Relaxed structures from a DFT study of these cases:
- Ag on Ti's site in TiAl3 (I4/mmm)
- Ag on Al's site in TiAl3 (I4/mmm)
- dissolved Ag in TiAl3 (I4/mmm)
- Ag migration by the vacancy mechanism in TiAl3 (I4/mmm)

They can include metastable forms and reference structures, such as a clean host or a free molecule. Learned potentials proposed many of the starting structures, and made any amorphous part.

The perfect supercell (81 Al and 27 Ti atoms), relaxed in r2SCAN:
108
Lattice="-11.4764 0 0 0 11.4764 0 5.7382 -5.7382 -12.8393" pbc="T T T"
Al -5.744 -3.826 -10.699
Al -1.918 -3.827 -10.699
Al 1.907 -3.826 -10.699
Al -3.831 -1.914 -10.699
Al -0.006 -1.914 -10.699
Al 3.82 -1.914 -10.699
Al -5.744 -0.001 -10.699
Al -1.919 -0.001 -10.699
Al 1.907 -0.001 -10.699
Al -3.831 1.912 -10.699
Al -0.006 1.912 -10.699
Al 3.82 1.912 -10.699
Al -5.744 3.825 -10.699
Al -1.918 3.825 -10.699
Al 1.907 3.824 -10.699
Al -3.831 5.737 -10.699
Al -0.006 5.737 -10.699
Al 3.82 5.737 -10.699
Ti -3.831 -3.826 -8.559
Ti -0.006 -3.826 -8.559
Ti 3.82 -3.826 -8.559
Al -5.744 -1.914 -8.559
Al -1.919 -1.914 -8.559
Al 1.907 -1.913 -8.559
Ti -3.831 -0.001 -8.559
Ti -0.006 -0.001 -8.559
Ti 3.82 -0.001 -8.559
Al -5.744 1.912 -8.559
Al -1.919 1.912 -8.559
Al 1.907 1.912 -8.559
Ti -3.831 3.825 -8.559
Ti -0.006 3.825 -8.559
Ti 3.82 3.825 -8.559
Al -5.744 5.737 -8.559
Al -1.918 5.737 -8.559
Al 1.907 5.737 -8.559
Al -7.657 -1.914 -6.419
Al -3.831 -1.914 -6.419
Al -0.006 -1.913 -6.419
Al -5.744 -0.001 -6.419
Al -1.919 -0.001 -6.419
Al 1.907 -0.001 -6.419
Al -7.657 1.912 -6.419
Al -3.831 1.912 -6.419
Al -0.006 1.912 -6.419
Al -5.744 3.825 -6.419
Al -1.918 3.824 -6.419
Al 1.907 3.824 -6.419
Al -7.657 5.737 -6.419
Al -3.831 5.737 -6.42
Al -0.006 5.737 -6.419
Al -5.744 7.65 -6.419
Al -1.919 7.65 -6.419
Al 1.907 7.65 -6.419
Ti -5.744 -1.914 -4.279
Ti -1.919 -1.914 -4.28
Ti 1.907 -1.914 -4.279
Al -7.657 -0.001 -4.279
Al -3.831 -0.001 -4.279
Al -0.006 -0.001 -4.279
Ti -5.744 1.912 -4.279
Ti -1.919 1.912 -4.279
Ti 1.907 1.912 -4.279
Al -7.657 3.824 -4.279
Al -3.831 3.824 -4.279
Al -0.006 3.824 -4.279
Ti -5.744 5.737 -4.279
Ti -1.919 5.737 -4.28
Ti 1.907 5.737 -4.279
Al -3.831 7.65 -4.279
Al -0.006 7.65 -4.279
Al -7.657 7.65 -4.279
Al -9.57 -0.001 -2.139
Al -5.744 -0.001 -2.139
Al -1.919 -0.001 -2.14
Al -7.657 1.912 -2.139
Al -3.831 1.912 -2.139
Al -0.006 1.912 -2.14
Al -9.569 3.824 -2.139
Al -5.744 3.824 -2.14
Al -1.918 3.825 -2.139
Al -7.657 5.737 -2.14
Al -3.831 5.737 -2.14
Al -0.006 5.737 -2.14
Al -5.744 7.65 -2.139
Al -1.919 7.65 -2.14
Al -9.569 7.65 -2.14
Al -7.657 9.563 -2.139
Al -3.831 9.563 -2.139
Al -0.006 9.563 -2.14
Ti -7.657 -0.001 0
Ti -0.006 -0.001 0
Al -9.57 1.912 0
Al -5.744 1.912 0
Al -1.919 1.912 0
Ti -7.657 3.824 0
Ti -3.831 3.825 0
Ti -0.006 3.824 0
Al -9.569 5.737 0
Al -5.744 5.737 0
Al -1.918 5.737 0.001
Ti -3.831 7.65 0
Ti -0.006 7.65 0
Ti -7.657 7.65 0
Al -9.57 9.563 0
Al -5.744 9.563 0.001
Al -1.919 9.562 0
Ti -3.831 11.475 0
